Relaxed structures: P4mm PbTiO3(100) on Fm-3m Na2O(111)

5 cells of PbTiO3(100) on 6 of Na2O(111), with [010] along [10-1]; the film is strained by −0.9% and −2.9% in the plane and +1.7% along its normal. The learned potential PET-MAD placed the film on the substrate, for up to three pairs of terminations. DFT then relaxed up to 6 Å on each side of the interface, with the rest of the substrate held and the rest of the film rigid, and the same atoms of each slab alone.

The interface (72 Na, 111 O, 25 Pb and 25 Ti atoms), relaxed in r2SCAN+rVV10:
233
Lattice="3.8615 0 0 0 20.065 0 0 0 51.2" pbc="T T F"
Na 1.936 3.339 6.848
Na 0.006 6.683 6.848
Na 1.936 10.027 6.848
Na 0.006 13.372 6.848
Na 1.936 16.716 6.848
Na 0.006 20.06 6.848
O 1.936 1.113 7.671
O 0.005 4.457 7.671
O 1.936 7.802 7.671
O 0.005 11.146 7.671
O 1.936 14.49 7.671
O 0.005 17.834 7.671
Na 0.006 2.228 8.477
Na 1.937 5.572 8.477
Na 0.006 8.916 8.477
Na 1.937 12.261 8.477
Na 0.006 15.605 8.477
Na 1.937 18.949 8.477
Na 1.931 1.112 10.054
Na 0 4.456 10.054
Na 1.931 7.8 10.054
Na 0 11.145 10.054
Na 1.931 14.489 10.054
Na 0 17.833 10.054
O 0.003 2.228 10.833
O 1.934 5.572 10.833
O 0.003 8.917 10.833
O 1.934 12.261 10.833
O 0.003 15.605 10.833
O 1.934 18.949 10.833
Na 0 0 11.621
Na 1.931 3.344 11.621
Na 0 6.688 11.621
Na 1.931 10.033 11.621
Na 0 13.377 11.621
Na 1.931 16.721 11.621
Na 0 2.229 13.197
Na 1.931 5.574 13.197
Na 0 8.918 13.197
Na 1.931 12.262 13.197
Na 0 15.606 13.197
Na 1.931 18.95 13.197
O 0 0 13.986
O 1.931 3.344 13.986
O 0 6.688 13.986
O 1.931 10.033 13.986
O 0 13.377 13.986
O 1.931 16.721 13.986
Na 1.931 1.115 14.774
Na 0 4.459 14.774
Na 1.931 7.803 14.774
Na 0 11.147 14.774
Na 1.931 14.491 14.774
Na 0 17.836 14.774
Na 0 0 16.35
Na 1.931 3.344 16.35
Na 0 6.688 16.35
Na 1.931 10.033 16.35
Na 0 13.377 16.35
Na 1.931 16.721 16.35
O 1.931 1.115 17.138
O 0 4.459 17.138
O 1.931 7.803 17.138
O 0 11.147 17.138
O 1.931 14.491 17.138
O 0 17.836 17.138
Na 0 2.229 17.927
Na 1.931 5.574 17.927
Na 0 8.918 17.927
Na 1.931 12.262 17.927
Na 0 15.606 17.927
Na 1.931 18.95 17.927
Na 3.822 4.516 19.486
Na 1.97 7.862 19.518
Na 0.058 11.198 19.501
Na 1.956 14.433 19.456
Na 1.907 1.047 19.64
Na 3.829 17.814 19.637
O 1.931 5.471 20.239
O 0.054 8.939 20.201
O 2.012 12.295 20.215
O 3.808 15.669 20.189
O 3.748 2.154 20.568
O 1.939 18.941 20.704
Na 1.778 3.392 21.002
Na 0.067 6.723 21.015
Na 2.015 10.146 21.052
Na 0.107 13.441 21.12
Na 1.848 16.435 21.14
Na 0.026 20.05 21.282
Na 0.137 9.078 22.534
Na 2.116 5.526 22.875
Na 2.166 12.173 22.982
O 0.173 6.793 23.173
Na 2.178 18.542 23.159
Na 2.722 2.048 23.257
O 0.364 13.623 23.268
O 2.089 9.969 23.363
Na 2.327 14.785 23.5
Na 2.094 7.854 23.889
O 2.382 0.257 24.56
O 2.305 3.863 24.555
O 2.3 16.772 24.587
Na 0.367 10.339 24.992
Na 0.334 6.147 25.228
Na 0.371 18.333 25.328
Na 0.46 2.281 25.369
Na 0.39 14.16 25.361
Ti 2.338 4.273 26.338
O 0.391 8.216 26.349
O 2.284 6.184 26.407
Ti 2.314 16.513 26.388
Ti 2.368 0.331 26.459
O 0.393 12.122 26.517
O 2.321 14.107 26.469
O 0.412 0.209 26.625
O 0.385 4.202 26.632
O 0.386 16.227 26.588
O 2.329 2.188 26.693
O 2.326 10.186 26.657
O 2.32 18.325 26.716
Ti 2.356 8.377 26.821
Ti 2.327 12.313 26.85
Pb 0.562 6.085 28.512
Pb 0.581 2.415 28.581
O 2.272 4.29 28.626
O 2.316 8.152 28.59
O 2.327 12.209 28.648
Pb 0.394 14.725 28.558
O 2.32 16.177 28.637
Pb 0.446 18.625 28.62
O 2.312 0.196 28.66
Pb 0.42 10.414 28.782
O 2.329 10.159 30.519
O 0.403 0.158 30.621
Ti 2.358 0.411 30.567
O 2.314 2.23 30.572
O 0.398 4.196 30.593
Ti 2.379 4.386 30.578
O 2.31 6.219 30.588
O 0.398 8.18 30.6
Ti 2.359 8.328 30.631
O 0.403 12.123 30.6
Ti 2.335 12.458 30.649
O 2.333 14.209 30.624
O 0.399 16.169 30.605
Ti 2.333 16.468 30.563
O 2.325 18.254 30.584
O 2.337 0.118 32.574
Pb 0.404 2.556 32.576
O 2.337 4.131 32.574
Pb 0.404 6.569 32.576
O 2.337 8.144 32.574
Pb 0.404 10.582 32.576
O 2.337 12.157 32.574
Pb 0.404 14.595 32.576
O 2.337 16.17 32.574
Pb 0.404 18.608 32.576
O 0.407 0.098 34.554
Ti 2.337 0.398 34.555
O 2.338 2.162 34.556
O 0.407 4.111 34.554
Ti 2.337 4.411 34.555
O 2.338 6.175 34.556
O 0.407 8.124 34.554
Ti 2.337 8.424 34.555
O 2.338 10.188 34.556
O 0.407 12.137 34.554
Ti 2.337 12.437 34.555
O 2.338 14.201 34.556
O 0.407 16.15 34.554
Ti 2.337 16.45 34.555
O 2.338 18.214 34.556
O 2.337 0.118 36.537
Pb 0.404 2.556 36.539
O 2.337 4.131 36.537
Pb 0.404 6.569 36.539
O 2.337 8.144 36.537
Pb 0.404 10.582 36.539
O 2.337 12.157 36.537
Pb 0.404 14.595 36.539
O 2.337 16.17 36.537
Pb 0.404 18.608 36.539
O 0.407 0.098 38.517
Ti 2.337 0.398 38.518
O 2.338 2.162 38.519
O 0.407 4.111 38.517
Ti 2.337 4.411 38.518
O 2.338 6.175 38.519
O 0.407 8.124 38.517
Ti 2.337 8.424 38.518
O 2.338 10.188 38.519
O 0.407 12.137 38.517
Ti 2.337 12.437 38.518
O 2.338 14.201 38.519
O 0.407 16.15 38.517
Ti 2.337 16.45 38.518
O 2.338 18.214 38.519
O 2.334 0.116 40.478
Pb 0.411 2.549 40.459
O 2.334 4.129 40.478
Pb 0.411 6.562 40.459
O 2.334 8.142 40.478
Pb 0.411 10.575 40.459
O 2.334 12.155 40.478
Pb 0.411 14.588 40.459
O 2.334 16.168 40.478
Pb 0.411 18.601 40.459
O 0.404 0.08 42.483
Ti 2.341 0.401 42.506
O 2.329 2.184 42.489
O 0.404 4.093 42.483
Ti 2.341 4.414 42.506
O 2.329 6.197 42.489
O 0.404 8.106 42.483
Ti 2.341 8.427 42.506
O 2.329 10.21 42.489
O 0.404 12.119 42.483
Ti 2.341 12.44 42.506
O 2.329 14.223 42.489
O 0.404 16.132 42.483
Ti 2.341 16.453 42.506
O 2.329 18.236 42.489
O 2.334 0.096 44.378
Pb 0.418 2.707 44.374
O 2.334 4.109 44.378
Pb 0.418 6.72 44.374
O 2.334 8.122 44.378
Pb 0.418 10.733 44.374
O 2.334 12.135 44.378
Pb 0.418 14.746 44.374
O 2.334 16.148 44.378
Pb 0.418 18.759 44.374

The strained slab of P4mm PbTiO3(100) alone (75 O, 25 Pb and 25 Ti atoms), relaxed in r2SCAN+rVV10:
125
Lattice="3.8615 0 0 0 20.065 0 0 0 32" pbc="T T F"
O 0.414 8.162 7.119
O 0.413 16.187 7.131
O 0.414 0.145 7.152
O 2.345 2.166 7.215
O 0.413 4.156 7.167
O 2.345 6.151 7.24
O 2.346 10.208 7.178
O 0.415 12.193 7.179
O 2.344 18.218 7.213
Ti 2.339 0.379 7.321
Ti 2.337 4.347 7.331
Ti 2.341 8.436 7.303
Ti 2.332 12.373 7.335
O 2.345 14.182 7.25
Ti 2.341 16.435 7.316
Pb 0.409 6.448 8.907
Pb 0.407 14.464 8.934
Pb 0.409 18.497 9.014
O 2.343 0.174 9.147
Pb 0.408 2.433 9.064
O 2.344 8.231 9.128
Pb 0.406 10.467 9.117
O 2.343 16.239 9.139
O 2.342 4.159 9.158
O 2.343 12.177 9.164
O 0.41 0.129 11.136
O 2.342 2.168 11.127
O 0.411 4.133 11.143
O 2.342 6.195 11.131
O 0.411 8.166 11.142
O 2.342 10.191 11.122
O 0.411 12.153 11.136
O 2.342 14.215 11.132
O 0.411 16.187 11.15
O 2.342 18.228 11.124
Ti 2.341 0.386 11.167
Ti 2.34 4.42 11.164
Ti 2.34 8.4 11.157
Ti 2.341 12.445 11.17
Ti 2.338 16.443 11.156
O 2.342 0.116 13.102
Pb 0.409 2.554 13.104
O 2.342 4.128 13.102
Pb 0.409 6.567 13.104
O 2.342 8.142 13.102
Pb 0.409 10.58 13.104
O 2.342 12.155 13.102
Pb 0.409 14.593 13.104
O 2.342 16.168 13.102
Pb 0.409 18.606 13.104
O 0.412 0.095 15.082
Ti 2.342 0.396 15.083
O 2.343 2.159 15.085
O 0.412 4.108 15.082
Ti 2.342 4.409 15.083
O 2.343 6.172 15.085
O 0.412 8.121 15.082
Ti 2.342 8.422 15.083
O 2.343 10.185 15.085
O 0.412 12.134 15.082
Ti 2.342 12.435 15.083
O 2.343 14.198 15.085
O 0.412 16.147 15.082
Ti 2.342 16.448 15.083
O 2.343 18.211 15.085
O 2.342 0.116 17.065
Pb 0.409 2.554 17.067
O 2.342 4.128 17.065
Pb 0.409 6.567 17.067
O 2.342 8.142 17.065
Pb 0.409 10.58 17.067
O 2.342 12.155 17.065
Pb 0.409 14.593 17.067
O 2.342 16.168 17.065
Pb 0.409 18.606 17.067
O 0.412 0.095 19.045
Ti 2.342 0.396 19.046
O 2.343 2.159 19.048
O 0.412 4.108 19.045
Ti 2.342 4.409 19.046
O 2.343 6.172 19.048
O 0.412 8.121 19.045
Ti 2.342 8.422 19.046
O 2.343 10.185 19.048
O 0.412 12.134 19.045
Ti 2.342 12.435 19.046
O 2.343 14.198 19.048
O 0.412 16.147 19.045
Ti 2.342 16.448 19.046
O 2.343 18.211 19.048
O 2.339 0.114 21.006
Pb 0.416 2.546 20.987
O 2.339 4.127 21.006
Pb 0.416 6.559 20.987
O 2.339 8.14 21.006
Pb 0.416 10.572 20.987
O 2.339 12.153 21.006
Pb 0.416 14.585 20.987
O 2.339 16.166 21.006
Pb 0.416 18.598 20.987
O 0.409 0.078 23.011
Ti 2.346 0.399 23.034
O 2.334 2.181 23.017
O 0.409 4.091 23.011
Ti 2.346 4.412 23.034
O 2.334 6.194 23.017
O 0.409 8.104 23.011
Ti 2.346 8.425 23.034
O 2.334 10.207 23.017
O 0.409 12.117 23.011
Ti 2.346 12.438 23.034
O 2.334 14.22 23.017
O 0.409 16.13 23.011
Ti 2.346 16.451 23.034
O 2.334 18.233 23.017
O 2.34 0.094 24.906
Pb 0.423 2.705 24.902
O 2.34 4.107 24.906
Pb 0.423 6.718 24.902
O 2.34 8.12 24.906
Pb 0.423 10.731 24.902
O 2.34 12.133 24.906
Pb 0.423 14.744 24.902
O 2.34 16.146 24.906
Pb 0.423 18.757 24.902

The interface (72 Na, 111 O, 25 Pb and 25 Ti atoms), relaxed in r2SCAN+rVV10:
233
Lattice="3.8615 0 0 0 20.065 0 0 0 51.2" pbc="T T F"
Na 1.936 3.339 6.849
Na 0.006 6.683 6.849
Na 1.936 10.027 6.849
Na 0.006 13.372 6.849
Na 1.936 16.716 6.849
Na 0.006 20.06 6.849
O 1.936 1.113 7.671
O 0.005 4.457 7.671
O 1.936 7.802 7.671
O 0.005 11.146 7.671
O 1.936 14.49 7.671
O 0.005 17.834 7.671
Na 0.006 2.228 8.477
Na 1.937 5.572 8.477
Na 0.006 8.916 8.477
Na 1.937 12.261 8.477
Na 0.006 15.605 8.477
Na 1.937 18.949 8.477
Na 1.931 1.112 10.054
Na 0 4.456 10.054
Na 1.931 7.8 10.054
Na 0 11.145 10.054
Na 1.931 14.489 10.054
Na 0 17.833 10.054
O 0.003 2.228 10.834
O 1.934 5.572 10.834
O 0.003 8.917 10.834
O 1.934 12.261 10.834
O 0.003 15.605 10.834
O 1.934 18.949 10.834
Na 0 0 11.621
Na 1.931 3.344 11.621
Na 0 6.688 11.621
Na 1.931 10.033 11.621
Na 0 13.377 11.621
Na 1.931 16.721 11.621
Na 0 2.229 13.198
Na 1.931 5.574 13.198
Na 0 8.918 13.198
Na 1.931 12.262 13.198
Na 0 15.606 13.198
Na 1.931 18.95 13.198
O 0 0 13.986
O 1.931 3.344 13.986
O 0 6.688 13.986
O 1.931 10.033 13.986
O 0 13.377 13.986
O 1.931 16.721 13.986
Na 1.931 1.115 14.774
Na 0 4.459 14.774
Na 1.931 7.803 14.774
Na 0 11.147 14.774
Na 1.931 14.491 14.774
Na 0 17.836 14.774
Na 0 0 16.351
Na 1.931 3.344 16.351
Na 0 6.688 16.351
Na 1.931 10.033 16.351
Na 0 13.377 16.351
Na 1.931 16.721 16.351
O 1.931 1.115 17.139
O 0 4.459 17.139
O 1.931 7.803 17.139
O 0 11.147 17.139
O 1.931 14.491 17.139
O 0 17.836 17.139
Na 0 2.229 17.927
Na 1.931 5.574 17.927
Na 0 8.918 17.927
Na 1.931 12.262 17.927
Na 0 15.606 17.927
Na 1.931 18.95 17.927
Na 1.918 1.095 19.534
Na 0.01 4.423 19.473
Na 1.967 7.808 19.457
Na 0.01 11.171 19.506
Na 1.895 14.487 19.553
Na 3.832 17.859 19.558
O 1.968 5.543 20.202
O 0.045 8.928 20.182
O 3.849 2.203 20.328
O 3.817 15.596 20.329
O 1.894 12.276 20.382
O 1.905 18.987 20.403
Na 0.062 6.653 20.939
Na 1.989 10.034 21.021
Na 1.913 3.332 21.051
Na 1.867 16.765 21.12
Na 3.838 0.03 21.206
Na 3.794 13.33 21.202
Na 0.086 8.842 22.425
Na 2.069 5.552 22.513
Na 3.813 2.445 22.744
Na 3.722 15.62 22.661
Na 1.862 12.049 22.921
Na 1.92 18.983 22.95
O 0.085 6.727 23.219
O 2.09 9.837 23.32
O 1.926 3.46 23.395
O 1.889 16.697 23.416
O 3.544 13.406 23.794
O 3.771 0.047 23.877
Na 1.988 7.65 24.055
Na 1.737 1.468 24.4
Na 0.354 4.84 24.389
Na 1.589 14.617 24.359
Na 0.119 17.641 24.443
Na 0.254 10.058 24.604
Pb 3.266 12.523 25.93
Pb 3.445 19.964 26.321
O 1.279 13.72 26.474
O 1.207 1.46 26.589
O 1.083 5.426 26.591
O 1.059 9.49 26.624
O 1.038 17.678 26.636
Pb 2.728 3.794 26.745
Pb 2.839 16.059 26.83
Pb 3.126 7.911 26.871
Ti 1.125 9.912 28.434
O 3.111 13.645 28.426
Ti 1.109 1.684 28.519
O 1.157 3.532 28.489
O 3.012 5.47 28.513
Ti 1.051 5.709 28.482
O 1.065 7.533 28.465
O 1.141 11.685 28.505
Ti 1.124 13.773 28.483
O 1.16 15.632 28.455
Ti 1.08 17.89 28.545
O 3.075 1.54 28.556
O 3.031 9.5 28.556
O 3.017 17.551 28.578
O 1.087 19.661 28.61
O 1.129 1.519 30.535
O 1.1 5.498 30.514
Pb 3.04 7.978 30.535
O 1.1 9.566 30.51
Pb 3.055 11.946 30.482
O 1.148 13.582 30.48
Pb 3.015 15.954 30.547
O 1.098 17.55 30.531
Pb 3.042 19.988 30.542
Pb 3.005 3.909 30.555
O 3.04 1.488 32.475
Ti 1.108 1.789 32.476
O 1.109 3.552 32.477
O 3.04 5.502 32.475
Ti 1.108 5.802 32.476
O 1.109 7.565 32.477
O 3.04 9.514 32.475
Ti 1.108 9.815 32.476
O 1.109 11.578 32.477
O 3.04 13.527 32.475
Ti 1.108 13.828 32.476
O 1.109 15.591 32.477
O 3.04 17.541 32.475
Ti 1.108 17.841 32.476
O 1.109 19.604 32.477
O 1.109 1.508 34.458
Pb 3.038 3.947 34.46
O 1.109 5.521 34.458
Pb 3.038 7.96 34.46
O 1.109 9.534 34.458
Pb 3.038 11.973 34.46
O 1.109 13.548 34.458
Pb 3.038 15.986 34.46
O 1.109 17.561 34.458
Pb 3.038 19.999 34.46
O 3.04 1.488 36.438
Ti 1.108 1.789 36.439
O 1.109 3.552 36.441
O 3.04 5.502 36.438
Ti 1.108 5.802 36.439
O 1.109 7.565 36.441
O 3.04 9.514 36.438
Ti 1.108 9.815 36.439
O 1.109 11.578 36.441
O 3.04 13.527 36.438
Ti 1.108 13.828 36.439
O 1.109 15.591 36.441
O 3.04 17.541 36.438
Ti 1.108 17.841 36.439
O 1.109 19.604 36.441
O 1.109 1.508 38.421
Pb 3.038 3.947 38.423
O 1.109 5.521 38.421
Pb 3.038 7.96 38.423
O 1.109 9.534 38.421
Pb 3.038 11.973 38.423
O 1.109 13.548 38.421
Pb 3.038 15.986 38.423
O 1.109 17.561 38.421
Pb 3.038 19.999 38.423
O 3.042 1.513 40.378
Ti 1.102 1.786 40.359
O 1.11 3.564 40.389
O 3.042 5.526 40.378
Ti 1.102 5.799 40.359
O 1.11 7.577 40.389
O 3.042 9.539 40.378
Ti 1.102 9.812 40.359
O 1.11 11.59 40.389
O 3.042 13.552 40.378
Ti 1.102 13.825 40.359
O 1.11 15.603 40.389
O 3.042 17.565 40.378
Ti 1.102 17.838 40.359
O 1.11 19.616 40.389
O 1.111 1.561 42.367
O 1.111 5.574 42.367
O 1.111 9.587 42.367
O 1.111 13.6 42.367
O 1.111 17.613 42.367
Pb 3.032 3.853 42.5
Pb 3.032 7.866 42.5
Pb 3.032 11.879 42.5
Pb 3.032 15.892 42.5
Pb 3.032 19.905 42.5
Ti 1.104 1.774 44.197
Ti 1.104 5.787 44.197
Ti 1.104 9.8 44.197
Ti 1.104 13.813 44.197
Ti 1.104 17.826 44.197
O 1.113 3.56 44.301
O 1.113 7.573 44.301
O 1.113 11.586 44.301
O 1.113 15.599 44.301
O 1.113 19.612 44.301
O 3.044 1.547 44.38
O 3.044 5.56 44.38
O 3.044 9.573 44.38
O 3.044 13.586 44.38
O 3.044 17.599 44.38

The strained slab of P4mm PbTiO3(100) alone (75 O, 25 Pb and 25 Ti atoms), relaxed in r2SCAN+rVV10:
125
Lattice="3.8615 0 0 0 20.065 0 0 0 32" pbc="T T F"
Pb 3.017 0.082 7.122
O 1.09 1.496 7.114
Pb 3.023 4.095 7.122
O 1.09 5.508 7.114
Pb 3.026 8.108 7.122
O 1.091 9.521 7.114
Pb 3.026 12.121 7.122
O 1.093 13.535 7.114
Pb 3.02 16.134 7.122
O 1.092 17.547 7.114
O 3.021 1.472 9.014
Ti 1.09 1.787 8.987
O 1.089 3.578 9
O 3.021 5.484 9.014
Ti 1.091 5.8 8.986
O 1.089 7.591 8.999
O 3.022 9.497 9.014
Ti 1.093 9.813 8.987
O 1.091 11.604 9
O 3.023 13.51 9.014
Ti 1.093 13.826 8.986
O 1.093 15.617 8.999
O 3.022 17.523 9.014
Ti 1.091 17.839 8.987
O 1.092 19.63 9
O 1.091 1.511 11.018
Pb 3.022 3.935 11.039
O 1.091 5.524 11.018
Pb 3.023 7.948 11.039
O 1.092 9.537 11.018
Pb 3.023 11.961 11.039
O 1.092 13.55 11.018
Pb 3.022 15.974 11.039
O 1.092 17.563 11.018
Pb 3.021 19.987 11.039
O 3.023 1.487 12.977
Ti 1.091 1.788 12.978
O 1.092 3.551 12.979
O 3.023 5.5 12.977
Ti 1.091 5.801 12.978
O 1.092 7.564 12.979
O 3.023 9.513 12.977
Ti 1.091 9.814 12.978
O 1.092 11.577 12.979
O 3.023 13.526 12.977
Ti 1.091 13.827 12.978
O 1.092 15.59 12.979
O 3.023 17.539 12.977
Ti 1.091 17.84 12.978
O 1.092 19.603 12.979
O 1.092 1.507 14.96
Pb 3.02 3.946 14.962
O 1.092 5.52 14.96
Pb 3.02 7.959 14.962
O 1.092 9.533 14.96
Pb 3.02 11.972 14.962
O 1.092 13.546 14.96
Pb 3.02 15.985 14.962
O 1.092 17.559 14.96
Pb 3.02 19.998 14.962
O 3.023 1.487 16.94
Ti 1.091 1.788 16.941
O 1.092 3.551 16.942
O 3.023 5.5 16.94
Ti 1.091 5.801 16.941
O 1.092 7.564 16.942
O 3.023 9.513 16.94
Ti 1.091 9.814 16.941
O 1.092 11.577 16.942
O 3.023 13.526 16.94
Ti 1.091 13.827 16.941
O 1.092 15.59 16.942
O 3.023 17.539 16.94
Ti 1.091 17.84 16.941
O 1.092 19.603 16.942
O 1.092 1.507 18.923
Pb 3.02 3.946 18.925
O 1.092 5.52 18.923
Pb 3.02 7.959 18.925
O 1.092 9.533 18.923
Pb 3.02 11.972 18.925
O 1.092 13.546 18.923
Pb 3.02 15.985 18.925
O 1.092 17.559 18.923
Pb 3.02 19.998 18.925
O 3.025 1.512 20.88
Ti 1.085 1.785 20.861
O 1.093 3.563 20.891
O 3.025 5.525 20.88
Ti 1.085 5.798 20.861
O 1.093 7.576 20.891
O 3.025 9.538 20.88
Ti 1.085 9.811 20.861
O 1.093 11.589 20.891
O 3.025 13.551 20.88
Ti 1.085 13.824 20.861
O 1.093 15.602 20.891
O 3.025 17.564 20.88
Ti 1.085 17.837 20.861
O 1.093 19.615 20.891
O 1.094 1.56 22.869
O 1.094 5.573 22.869
O 1.094 9.586 22.869
O 1.094 13.599 22.869
O 1.094 17.612 22.869
Pb 3.015 3.852 23.002
Pb 3.015 7.865 23.002
Pb 3.015 11.878 23.002
Pb 3.015 15.891 23.002
Pb 3.015 19.904 23.002
Ti 1.087 1.773 24.698
Ti 1.087 5.786 24.698
Ti 1.087 9.799 24.698
Ti 1.087 13.812 24.698
Ti 1.087 17.825 24.698
O 1.095 3.559 24.803
O 1.095 7.572 24.803
O 1.095 11.585 24.803
O 1.095 15.598 24.803
O 1.095 19.611 24.803
O 3.027 1.546 24.882
O 3.027 5.559 24.882
O 3.027 9.572 24.882
O 3.027 13.585 24.882
O 3.027 17.598 24.882
